Relaxed point defects in Zn2AlO2N (Pca21)

Each is one defect in a periodic cell, named by the atoms that it adds and removes. Nearby atoms may have rearranged, and its site needn't be the most stable one. Unless it was free, the lattice is the bulk crystal's, which may come from another functional.

Al in place of one Zn atom (Al33N32O64Zn63, charge +1), relaxed in r2SCAN+rVV10:
192
Lattice="0 9.5769 -10.2203 0 -9.5769 -10.2203 -10.9684 9.5769 0" pbc="T T T"
N -10.429 10.276 -18.597
O -2.355 2.276 -18.419
O -5.089 3.978 -18.412
O -7.832 5.603 -18.404
Al -0.47 -0.732 -17.914
Al -3.214 0.738 -17.912
Zn -0.425 2.251 -17.888
Zn -8.641 7.323 -17.899
Zn -3.22 3.961 -17.821
Zn -5.955 5.622 -17.823
N -0.539 -0.681 -16.045
N -3.279 0.689 -16.044
N -6.023 8.888 -16.045
N -8.767 10.265 -16.044
O -5.865 2.269 -15.859
O -0.373 2.282 -15.875
O -3.135 3.976 -15.856
O -8.609 7.305 -15.852
O -8.626 3.976 -15.844
O -5.883 5.598 -15.848
Al -2.273 -0.735 -15.358
Al -5.015 0.733 -15.362
Al -7.756 8.842 -15.362
Al -10.499 10.315 -15.358
Zn -7.811 2.254 -15.35
Zn -2.329 2.257 -15.341
Zn -5.015 3.953 -15.272
Zn -7.759 5.62 -15.264
Zn -2.266 5.618 -15.273
Zn -10.557 7.324 -15.349
Zn -5.07 7.319 -15.348
Zn -10.497 13.529 -15.24
N -2.203 -0.686 -13.489
N -4.944 0.685 -13.491
N -7.687 8.894 -13.492
N -10.431 10.263 -13.489
N -4.948 10.264 -13.49
O -2.341 -3.976 -13.282
O -7.845 2.276 -13.29
O -2.359 2.271 -13.305
O -10.575 3.975 -13.298
O -5.081 3.976 -13.299
O -7.83 5.594 -13.279
O -2.34 5.602 -13.304
O -10.589 7.3 -13.292
O -5.102 7.307 -13.304
O -7.851 11.85 -13.306
O -10.573 13.554 -13.283
Zn -3.162 -2.252 -12.797
Al -5.954 -0.734 -12.805
Al -0.472 -0.737 -12.805
Al -8.692 0.735 -12.805
Al -3.211 0.737 -12.806
Zn -5.888 2.257 -12.796
Zn -0.415 2.253 -12.781
Zn -8.635 7.326 -12.797
Zn -3.153 7.321 -12.795
Al -5.954 8.841 -12.805
Al -8.697 10.314 -12.803
Zn -5.902 11.832 -12.791
Zn -0.466 -3.955 -12.738
Zn -8.697 3.952 -12.742
Zn -3.204 3.959 -12.715
Zn -5.939 5.622 -12.724
Zn -0.469 5.625 -12.706
Zn -8.691 13.534 -12.703
N -6.024 -0.683 -10.934
N -0.54 -0.712 -10.932
N -8.765 0.696 -10.935
N -3.282 0.685 -10.936
N -6.023 8.884 -10.936
N -0.542 8.931 -10.934
N -8.769 10.254 -10.934
N -3.274 10.271 -10.934
O -8.617 7.296 -10.752
O -3.123 7.309 -10.75
O -5.868 11.842 -10.75
O -0.296 -7.169 -10.694
O -3.139 -5.601 -10.748
O -0.337 -4.131 -10.708
O -3.112 -2.281 -10.75
O -5.878 2.28 -10.747
O -0.382 2.261 -10.744
O -8.803 3.976 -10.698
O -3.135 3.978 -10.743
O -5.908 5.583 -10.745
O -0.395 5.61 -10.736
O -8.626 13.551 -10.735
Al -7.758 -0.736 -10.251
Al -7.757 8.835 -10.25
Al -5.017 10.309 -10.252
Zn -2.346 -7.313 -10.229
Zn -2.29 -3.96 -10.162
Zn -5.074 -2.257 -10.237
Al -2.277 -0.738 -10.247
Al -5.016 0.738 -10.25
Al -10.487 0.755 -10.24
Zn -7.805 2.253 -10.232
Zn -2.328 2.254 -10.231
Al -10.503 3.955 -10.161
Zn -5.004 3.958 -10.153
Zn -7.77 5.616 -10.164
Zn -2.273 5.622 -10.154
Zn -10.555 7.3 -10.237
Zn -5.076 7.309 -10.236
Al -2.276 8.844 -10.245
Al -10.502 10.301 -10.248
Zn -7.818 11.827 -10.234
Zn -10.506 13.531 -10.158
Zn -5.03 13.53 -10.166
Zn -7.766 15.199 -10.156
Zn -10.561 16.915 -10.241
N -7.688 -0.684 -8.382
N -2.203 -0.692 -8.379
N -4.947 0.686 -8.382
O -10.56 3.974 -8.376
N -7.687 8.888 -8.381
N -2.202 8.896 -8.378
N -10.428 10.253 -8.38
N -4.944 10.264 -8.384
O -2.328 -3.985 -8.198
O -5.102 -2.272 -8.195
O -7.851 2.276 -8.204
O -2.364 2.27 -8.191
O -5.087 3.979 -8.184
O -7.842 5.592 -8.2
O -2.346 5.604 -8.183
O -10.59 7.292 -8.208
O -5.107 7.304 -8.197
O -7.848 11.846 -8.192
O -10.574 13.553 -8.183
O -10.588 16.892 -8.198
Zn -3.157 -2.262 -7.679
Al -5.954 -0.736 -7.694
Al -0.471 -0.743 -7.693
Al -8.693 0.735 -7.691
Al -3.212 0.732 -7.696
Zn -5.891 2.257 -7.678
Zn -0.413 2.251 -7.685
Zn -8.638 7.322 -7.678
Zn -3.158 7.324 -7.679
Al -5.952 8.842 -7.695
Al -8.696 10.31 -7.692
Zn -5.899 11.833 -7.681
Zn -0.46 -3.965 -7.611
Zn -8.683 3.951 -7.598
Zn -3.207 3.959 -7.598
Zn -5.955 5.624 -7.607
Zn -0.466 5.628 -7.607
Zn -8.694 13.534 -7.602
N -0.539 -0.696 -5.823
N -3.283 0.681 -5.826
N -6.025 8.889 -5.826
N -8.766 10.261 -5.822
O -0.385 -3.997 -5.659
O -3.119 -2.277 -5.641
O -5.868 2.267 -5.641
O -0.384 2.263 -5.636
O -8.636 3.974 -5.647
O -3.142 3.976 -5.623
O -5.89 5.598 -5.636
O -0.402 5.604 -5.629
O -8.61 7.304 -5.642
O -3.126 7.307 -5.635
Al -2.274 -0.74 -5.139
Al -5.016 0.732 -5.14
Zn -7.811 2.255 -5.121
Zn -2.335 2.251 -5.133
Zn -5.025 3.954 -5.054
Zn -10.556 7.311 -5.124
Zn -5.076 7.318 -5.126
Al -7.757 8.839 -5.138
Al -10.499 10.306 -5.142
Zn -10.51 13.531 -5.067
Zn -7.763 5.617 -5.048
Zn -2.28 5.623 -5.045
N -2.202 -0.682 -3.268
N -7.688 8.892 -3.269
N -10.429 10.267 -3.266
O -2.361 2.273 -3.076
O -5.097 3.978 -3.08
O -7.836 5.599 -3.081
O -10.592 7.308 -3.082
O -5.106 7.306 -3.083
Al -0.471 -0.733 -2.585
Al -3.217 0.736 -2.586
Zn -0.424 2.259 -2.613
Zn -8.641 7.321 -2.572
Zn -3.226 3.958 -2.503
Zn -5.958 5.624 -2.495
O -5.887 5.601 -0.523
O -8.613 7.311 -0.531

O in place of one N atom (Al32N31O65Zn64, charge +1), relaxed in r2SCAN+rVV10:
192
Lattice="0 9.5769 -10.2203 0 -9.5769 -10.2203 -10.9684 9.5769 0" pbc="T T T"
O -10.415 10.225 -18.61
O -2.35 2.262 -18.42
O -5.087 3.969 -18.412
O -7.826 5.591 -18.408
Al -0.49 -0.783 -17.899
Al -3.219 0.737 -17.907
Zn -8.622 7.293 -17.882
Zn -0.485 2.355 -17.849
Zn -3.223 3.965 -17.823
Zn -5.945 5.615 -17.827
N -0.53 -0.673 -16.057
N -8.791 10.26 -16.066
N -3.279 0.689 -16.042
N -6.035 8.891 -16.046
O -5.864 2.272 -15.853
O -0.372 2.262 -15.875
O -3.132 3.972 -15.856
O -5.88 5.599 -15.856
O -8.61 7.303 -15.854
O -8.626 3.975 -15.84
Al -2.273 -0.732 -15.355
Al -5.017 0.736 -15.353
Al -7.764 8.838 -15.357
Zn -7.81 2.257 -15.332
Zn -2.34 2.258 -15.321
Zn -5.014 3.957 -15.268
Zn -7.752 5.614 -15.264
Zn -2.273 5.621 -15.269
Zn -10.552 7.318 -15.334
Zn -5.075 7.32 -15.347
Al -10.501 10.312 -15.336
Zn -10.491 13.541 -15.256
N -2.197 -0.682 -13.491
N -4.939 0.686 -13.484
N -7.693 8.896 -13.493
N -10.431 10.266 -13.481
N -4.948 10.265 -13.488
O -2.345 -3.974 -13.297
O -7.845 2.267 -13.283
O -2.359 2.273 -13.296
O -10.576 3.974 -13.28
O -5.085 3.979 -13.297
O -7.828 5.606 -13.294
O -2.346 5.6 -13.297
O -10.588 7.312 -13.304
O -5.109 7.312 -13.306
O -7.851 11.846 -13.308
O -10.573 13.547 -13.295
Zn -3.153 -2.253 -12.788
Al -5.95 -0.735 -12.8
Al -0.47 -0.735 -12.792
Al -8.694 0.735 -12.79
Al -3.208 0.736 -12.795
Zn -5.89 2.259 -12.789
Zn -0.417 2.257 -12.769
Zn -8.639 7.324 -12.785
Zn -3.166 7.315 -12.789
Al -5.958 8.845 -12.803
Al -8.696 10.315 -12.794
Zn -5.902 11.835 -12.789
Zn -0.469 -3.948 -12.715
Zn -8.69 3.962 -12.721
Zn -3.211 3.96 -12.707
Zn -5.947 5.624 -12.717
Zn -0.472 5.613 -12.714
Zn -8.692 13.534 -12.709
N -6.02 -0.687 -10.929
N -0.539 -0.685 -10.926
N -8.763 0.686 -10.9
N -3.28 0.686 -10.926
N -6.029 8.892 -10.933
N -0.533 8.883 -10.907
N -8.769 10.264 -10.929
N -3.286 10.258 -10.933
O -0.371 -7.317 -10.684
O -3.138 -5.599 -10.742
O -0.397 -3.971 -10.739
O -3.12 -2.269 -10.746
O -5.859 2.27 -10.745
O -0.381 2.267 -10.738
O -8.613 3.98 -10.744
O -3.135 3.974 -10.737
O -5.873 5.601 -10.744
O -0.397 5.592 -10.739
O -8.607 7.308 -10.746
O -3.12 7.307 -10.74
O -5.868 11.845 -10.748
O -8.624 13.55 -10.739
Zn -2.348 -7.319 -10.253
Al -7.747 -0.751 -10.252
Al -10.497 0.725 -10.294
Al -2.28 8.841 -10.253
Zn -10.54 16.87 -10.251
Zn -2.277 -3.953 -10.159
Zn -5.064 -2.261 -10.236
Al -2.272 -0.735 -10.239
Al -5.012 0.734 -10.243
Zn -7.793 2.271 -10.25
Zn -2.327 2.255 -10.222
Zn -10.484 3.98 -10.177
Zn -5.011 3.959 -10.158
Zn -7.747 5.63 -10.167
Zn -2.274 5.616 -10.156
Zn -10.551 7.325 -10.227
Zn -5.074 7.323 -10.237
Al -7.76 8.843 -10.241
Al -10.499 10.311 -10.233
Al -5.022 10.311 -10.246
Zn -7.814 11.831 -10.224
Zn -10.499 13.525 -10.152
Zn -5.023 13.53 -10.166
Zn -7.75 15.186 -10.161
N -7.706 -0.696 -8.382
N -2.204 -0.687 -8.369
N -4.951 0.684 -8.373
N -7.685 8.893 -8.371
N -2.183 8.913 -8.383
N -10.431 10.264 -8.365
N -4.942 10.264 -8.376
O -2.336 -3.984 -8.185
O -5.109 -2.271 -8.193
O -7.884 2.26 -8.203
O -2.365 2.273 -8.183
O -10.551 3.956 -8.197
O -5.094 3.975 -8.185
O -7.822 5.609 -8.192
O -2.34 5.61 -8.182
O -10.585 7.305 -8.186
O -5.092 7.314 -8.194
O -7.846 11.845 -8.184
O -10.57 13.554 -8.18
O -10.573 16.901 -8.199
Zn -3.156 -2.261 -7.676
Al -5.955 -0.74 -7.692
Al -0.47 -0.736 -7.68
Al -8.653 0.724 -7.685
Al -3.213 0.736 -7.684
Zn -5.898 2.258 -7.681
Zn -0.417 2.257 -7.665
Zn -8.638 7.326 -7.669
Zn -3.154 7.326 -7.681
Al -5.953 8.842 -7.687
Al -8.697 10.312 -7.681
Zn -5.903 11.831 -7.672
Zn -0.458 -3.954 -7.61
Zn -8.671 3.977 -7.6
Zn -3.212 3.961 -7.6
Zn -5.941 5.63 -7.606
Zn -0.463 5.615 -7.603
Zn -8.693 13.527 -7.593
N -0.541 -0.688 -5.807
N -3.287 0.685 -5.814
N -6.023 8.891 -5.817
N -8.767 10.264 -5.808
O -0.395 -3.986 -5.639
O -3.126 -2.273 -5.635
O -5.879 2.266 -5.644
O -0.382 2.271 -5.622
O -8.621 3.971 -5.635
O -3.142 3.976 -5.628
O -5.878 5.6 -5.635
O -0.395 5.607 -5.632
O -8.606 7.303 -5.628
O -3.114 7.313 -5.643
Al -2.277 -0.738 -5.131
Al -5.023 0.735 -5.136
Zn -7.817 2.252 -5.119
Zn -2.331 2.256 -5.117
Zn -5.023 3.951 -5.053
Zn -10.555 7.314 -5.12
Zn -5.069 7.319 -5.123
Al -7.757 8.84 -5.128
Al -10.5 10.313 -5.123
Zn -7.751 5.618 -5.046
Zn -2.277 5.619 -5.049
Zn -10.505 13.534 -5.04
N -2.202 -0.69 -3.257
N -7.688 8.894 -3.255
N -10.431 10.265 -3.244
O -2.36 2.271 -3.069
O -5.091 3.976 -3.081
O -7.829 5.598 -3.076
O -10.593 7.303 -3.071
O -5.099 7.31 -3.082
Al -0.471 -0.74 -2.576
Al -3.216 0.734 -2.584
Zn -0.421 2.261 -2.558
Zn -8.64 7.315 -2.577
Zn -3.217 3.963 -2.498
Zn -5.947 5.624 -2.499
O -5.877 5.6 -0.525
O -8.601 7.299 -0.529

N in place of one O atom (Al32N33O63Zn64, charge -1), relaxed in r2SCAN+rVV10:
192
Lattice="0 9.5769 -10.2203 0 -9.5769 -10.2203 -10.9684 9.5769 0" pbc="T T T"
N -10.431 10.241 -18.595
O -2.389 2.245 -18.41
O -5.074 3.973 -18.396
O -7.821 5.601 -18.411
Al -0.468 -0.739 -17.912
Al -3.217 0.724 -17.907
Zn -0.382 2.295 -17.913
Zn -8.636 7.325 -17.906
Zn -3.165 3.957 -17.83
Zn -5.936 5.62 -17.832
N -0.541 -0.694 -16.041
N -3.285 0.678 -16.036
N -6.025 8.894 -16.038
N -8.766 10.259 -16.039
O -5.864 2.266 -15.857
O -8.617 3.976 -15.865
O -5.877 5.6 -15.856
O -8.604 7.305 -15.863
O -0.389 2.242 -15.811
O -3.142 3.974 -15.846
Al -2.272 -0.74 -15.356
Al -5.016 0.732 -15.354
Al -7.76 8.841 -15.354
Zn -7.81 2.255 -15.348
Zn -2.323 2.254 -15.349
Zn -5.015 3.953 -15.273
Zn -7.753 5.621 -15.277
Zn -2.282 5.621 -15.264
Zn -10.551 7.319 -15.348
Zn -5.075 7.321 -15.341
Al -10.498 10.302 -15.348
Zn -10.497 13.537 -15.343
N -2.202 -0.688 -13.486
N -4.944 0.688 -13.484
N -7.683 8.883 -13.484
N -10.42 10.25 -13.476
N -4.942 10.261 -13.481
O -2.351 -3.977 -13.309
O -7.845 2.27 -13.312
O -2.366 2.269 -13.296
O -10.573 3.973 -13.334
O -5.093 3.976 -13.298
O -7.83 5.603 -13.31
O -2.355 5.602 -13.283
O -10.586 7.308 -13.313
O -5.104 7.304 -13.298
O -7.839 11.839 -13.293
O -10.569 13.548 -13.327
Zn -3.15 -2.26 -12.776
Al -5.952 -0.733 -12.795
Al -0.468 -0.741 -12.797
Al -8.692 0.739 -12.799
Al -3.21 0.735 -12.799
Zn -5.903 2.257 -12.782
Zn -0.407 2.257 -12.811
Zn -8.645 7.315 -12.779
Zn -3.154 7.325 -12.785
Al -5.952 8.839 -12.797
Al -8.689 10.305 -12.797
Zn -5.895 11.834 -12.782
Zn -0.463 -3.964 -12.735
Zn -8.706 3.959 -12.723
Zn -3.214 3.955 -12.712
Zn -5.96 5.619 -12.709
Zn -0.459 5.613 -12.745
Zn -8.701 13.534 -12.74
N -6.022 -0.687 -10.926
N -0.538 -0.691 -10.928
N -8.763 0.691 -10.931
N -3.283 0.685 -10.93
N -6.023 8.889 -10.928
N -0.54 8.891 -10.93
N -8.763 10.258 -10.928
N -3.277 10.268 -10.927
O -0.374 -7.315 -10.779
O -0.396 -3.971 -10.792
O -0.38 2.267 -10.757
O -8.618 3.979 -10.778
O -0.394 5.597 -10.76
O -8.621 13.553 -10.755
O -3.129 -5.6 -10.735
O -3.118 -2.274 -10.741
O -5.868 2.268 -10.745
O -3.142 3.975 -10.738
O -5.883 5.599 -10.74
O -8.606 7.302 -10.744
O -3.124 7.306 -10.745
O -5.858 11.849 -10.739
Zn -2.298 -7.316 -10.217
Zn -5.061 -2.256 -10.227
Al -7.758 -0.729 -10.243
Al -2.273 -0.738 -10.245
Al -10.5 0.743 -10.241
Al -5.016 0.738 -10.242
Zn -7.831 2.276 -10.21
Zn -2.327 2.255 -10.238
Zn -5.024 3.953 -10.156
Zn -2.269 5.62 -10.168
Zn -10.564 7.299 -10.219
Zn -5.074 7.314 -10.228
Al -7.758 8.833 -10.242
Al -2.273 8.842 -10.245
Al -10.499 10.309 -10.25
Al -5.011 10.31 -10.243
Zn -7.809 11.833 -10.24
Zn -10.501 13.529 -10.176
Zn -7.754 15.196 -10.165
Zn -10.558 16.897 -10.24
Zn -2.239 -3.965 -10.137
Zn -10.5 3.97 -10.063
Zn -7.772 5.603 -10.14
Zn -4.998 13.534 -10.145
N -7.685 -0.681 -8.376
N -2.204 -0.674 -8.377
N -4.941 0.688 -8.374
N -7.69 8.883 -8.373
N -2.202 8.884 -8.377
N -10.424 10.27 -8.38
N -4.951 10.253 -8.376
O -2.381 -3.94 -8.175
O -5.111 -2.261 -8.189
O -7.822 2.265 -8.18
O -2.356 2.275 -8.194
N -10.594 3.981 -8.151
O -5.073 3.974 -8.184
O -7.793 5.609 -8.174
O -2.34 5.6 -8.193
O -10.6 7.332 -8.184
O -5.098 7.307 -8.187
O -7.84 11.846 -8.197
O -10.566 13.554 -8.2
O -10.583 16.876 -8.198
Zn -3.161 -2.238 -7.667
Al -5.956 -0.729 -7.688
Al -0.472 -0.724 -7.688
Al -8.7 0.747 -7.692
Al -3.21 0.742 -7.69
Zn -5.901 2.261 -7.673
Zn -0.409 2.259 -7.685
Zn -8.657 7.301 -7.682
Zn -3.155 7.319 -7.679
Al -5.957 8.836 -7.688
Al -8.691 10.31 -7.695
Zn -5.886 11.834 -7.681
Zn -0.455 -3.991 -7.596
Zn -8.765 3.972 -7.608
Zn -3.203 3.958 -7.602
Zn -5.942 5.616 -7.594
Zn -0.461 5.622 -7.617
Zn -8.687 13.534 -7.616
N -0.542 -0.675 -5.818
N -3.282 0.691 -5.821
N -6.024 8.888 -5.818
N -8.765 10.262 -5.826
O -0.414 -3.942 -5.58
O -3.13 -2.259 -5.623
O -5.855 2.268 -5.628
O -0.38 2.27 -5.646
O -8.585 3.978 -5.598
O -3.135 3.975 -5.631
O -5.861 5.604 -5.619
O -0.395 5.6 -5.645
O -8.603 7.31 -5.63
O -3.121 7.303 -5.637
Al -2.273 -0.73 -5.132
Al -5.012 0.734 -5.13
Zn -7.812 2.255 -5.126
Zn -2.324 2.256 -5.119
Zn -2.27 5.62 -5.054
Zn -10.551 7.33 -5.12
Zn -5.064 7.324 -5.115
Al -7.757 8.842 -5.134
Al -10.497 10.315 -5.136
Zn -10.498 13.531 -5.072
Zn -5.013 3.953 -5.041
Zn -7.748 5.624 -5.048
N -2.198 -0.682 -3.263
N -7.682 8.894 -3.265
N -10.424 10.263 -3.27
O -2.362 2.27 -3.084
O -5.081 3.976 -3.068
O -7.82 5.609 -3.065
O -10.581 7.313 -3.071
O -5.099 7.311 -3.073
Al -0.464 -0.732 -2.577
Al -3.208 0.738 -2.575
Zn -0.405 2.262 -2.564
Zn -8.637 7.326 -2.564
Zn -3.2 3.958 -2.481
Zn -5.944 5.623 -2.489
O -5.873 5.598 -0.514
O -8.605 7.308 -0.521

Zn in place of one Al atom (Al31N32O64Zn65, charge -1), relaxed in r2SCAN+rVV10:
192
Lattice="0 9.5769 -10.2203 0 -9.5769 -10.2203 -10.9684 9.5769 0" pbc="T T T"
N -10.429 10.273 -18.453
O -2.381 2.278 -18.403
O -5.1 3.983 -18.399
O -7.833 5.609 -18.402
Al -0.473 -0.73 -17.893
Al -3.213 0.737 -17.912
Zn -0.421 2.274 -17.907
Zn -8.642 7.34 -17.9
Zn -3.217 3.961 -17.823
Zn -5.957 5.63 -17.819
N -0.547 -0.699 -16.016
N -3.285 0.683 -16.038
N -6.018 8.891 -16.037
N -8.747 10.269 -16.011
O -5.864 2.27 -15.862
O -8.623 3.981 -15.862
O -0.388 2.281 -15.831
O -3.145 3.98 -15.847
O -5.883 5.602 -15.845
O -8.603 7.31 -15.849
Al -5.017 0.736 -15.355
Zn -7.817 2.257 -15.355
Al -10.499 10.315 -15.366
Al -2.278 -0.739 -15.347
Zn -2.33 2.255 -15.345
Zn -5.022 3.953 -15.265
Zn -7.762 5.62 -15.264
Zn -2.274 5.622 -15.265
Zn -10.554 7.314 -15.338
Zn -5.067 7.32 -15.339
Al -7.751 8.844 -15.347
Zn -10.504 13.539 -15.268
N -2.212 -0.686 -13.479
N -4.949 0.691 -13.486
N -7.685 8.887 -13.479
N -10.428 10.262 -13.487
N -4.948 10.263 -13.489
O -2.346 -3.978 -13.294
O -7.843 2.284 -13.336
O -2.367 2.275 -13.299
O -10.565 3.979 -13.315
O -5.089 3.978 -13.293
O -7.832 5.601 -13.293
O -2.343 5.606 -13.293
O -10.592 7.304 -13.295
O -5.102 7.308 -13.299
O -7.842 11.854 -13.291
O -10.572 13.56 -13.292
Zn -3.159 -2.261 -12.782
Al -5.954 -0.736 -12.8
Al -0.473 -0.734 -12.808
Al -8.687 0.742 -12.808
Al -3.216 0.74 -12.8
Zn -5.913 2.257 -12.777
Zn -0.413 2.259 -12.798
Zn -8.645 7.319 -12.786
Zn -3.147 7.332 -12.776
Al -5.953 8.842 -12.798
Al -8.695 10.315 -12.807
Zn -5.892 11.837 -12.786
Zn -0.464 -3.971 -12.707
Zn -8.7 3.95 -12.706
Zn -3.211 3.964 -12.709
Zn -5.954 5.623 -12.711
Zn -0.459 5.639 -12.708
Zn -8.697 13.541 -12.709
N -8.649 0.696 -10.977
N -0.609 8.776 -10.984
N -5.998 -0.7 -10.93
N -0.541 -0.675 -10.938
N -3.278 0.691 -10.933
N -6.028 8.893 -10.931
N -8.771 10.266 -10.936
N -3.292 10.258 -10.936
O -0.48 -7.162 -10.798
O -0.382 2.271 -10.754
O -3.176 -5.585 -10.736
O -0.394 -3.946 -10.738
O -3.114 -2.272 -10.743
O -5.841 2.282 -10.743
O -8.622 3.989 -10.737
O -3.133 3.986 -10.738
O -5.89 5.599 -10.739
O -0.39 5.58 -10.739
O -8.607 7.314 -10.745
O -3.163 7.297 -10.737
O -5.87 11.845 -10.745
O -8.619 13.554 -10.736
Al -2.273 -0.732 -10.253
Al -7.759 8.848 -10.252
Al -10.502 10.318 -10.254
Zn -2.331 -7.32 -10.241
Zn -2.267 -3.968 -10.16
Zn -5.061 -2.264 -10.23
Al -7.743 -0.723 -10.247
Zn -10.483 0.692 -10.219
Al -5.012 0.737 -10.249
Zn -7.819 2.261 -10.225
Zn -2.327 2.263 -10.239
Zn -10.51 3.958 -10.16
Zn -5.011 3.964 -10.155
Zn -7.767 5.623 -10.154
Zn -2.264 5.636 -10.163
Zn -10.556 7.334 -10.239
Zn -5.087 7.319 -10.229
Al -2.279 8.831 -10.245
Al -5.015 10.312 -10.248
Zn -7.814 11.832 -10.237
Zn -10.5 13.526 -10.159
Zn -5.034 13.534 -10.153
Zn -7.767 15.207 -10.155
Zn -10.554 16.906 -10.229
N -7.678 -0.676 -8.371
N -2.201 -0.679 -8.384
N -4.943 0.689 -8.379
N -7.688 8.899 -8.384
N -2.208 8.891 -8.369
N -10.428 10.269 -8.387
N -4.949 10.265 -8.379
O -2.35 -3.972 -8.185
O -5.101 -2.268 -8.186
O -7.835 2.283 -8.175
O -2.36 2.276 -8.197
O -10.57 3.999 -8.178
O -5.083 3.984 -8.181
O -7.83 5.606 -8.181
O -2.345 5.604 -8.186
O -10.587 7.32 -8.197
O -5.111 7.308 -8.187
O -7.848 11.851 -8.196
O -10.573 13.555 -8.187
O -10.585 16.885 -8.181
Zn -3.153 -2.25 -7.684
Al -5.951 -0.731 -7.688
Al -0.469 -0.726 -7.698
Al -8.689 0.746 -7.668
Al -3.211 0.742 -7.699
Zn -5.895 2.26 -7.68
Zn -0.413 2.259 -7.681
Zn -8.64 7.327 -7.686
Zn -3.159 7.324 -7.677
Al -5.956 8.846 -7.694
Al -8.698 10.317 -7.696
Zn -5.897 11.834 -7.68
Zn -0.469 -3.944 -7.61
Zn -8.7 3.958 -7.601
Zn -3.206 3.961 -7.602
Zn -5.955 5.623 -7.6
Zn -0.465 5.629 -7.608
Zn -8.696 13.54 -7.608
N -0.545 -0.679 -5.833
N -3.283 0.692 -5.834
N -6.024 8.894 -5.828
N -8.769 10.261 -5.831
O -8.606 7.309 -5.651
O -0.402 -3.972 -5.636
O -3.123 -2.272 -5.646
O -5.855 2.276 -5.634
O -0.381 2.27 -5.648
O -8.622 3.983 -5.623
O -3.136 3.979 -5.632
O -5.885 5.601 -5.627
O -0.397 5.596 -5.634
O -3.13 7.304 -5.631
Al -2.279 -0.732 -5.148
Al -5.01 0.738 -5.137
Zn -7.802 2.266 -5.114
Zn -2.324 2.256 -5.119
Zn -10.557 7.327 -5.138
Zn -5.077 7.323 -5.124
Al -7.757 8.841 -5.144
Al -10.502 10.314 -5.138
Zn -10.501 13.528 -5.05
Zn -5.01 3.961 -5.043
Zn -7.764 5.629 -5.042
Zn -2.27 5.621 -5.044
N -2.209 -0.682 -3.29
N -7.678 8.888 -3.285
N -10.427 10.26 -3.277
O -2.37 2.268 -3.097
O -5.085 3.982 -3.073
O -7.83 5.607 -3.07
O -10.576 7.3 -3.119
O -5.102 7.306 -3.086
Al -0.47 -0.746 -2.59
Al -3.209 0.735 -2.585
Zn -8.644 7.337 -2.559
Zn -0.404 2.243 -2.53
Zn -3.2 3.947 -2.483
Zn -5.951 5.626 -2.491
O -5.891 5.603 -0.518
O -8.599 7.312 -0.523
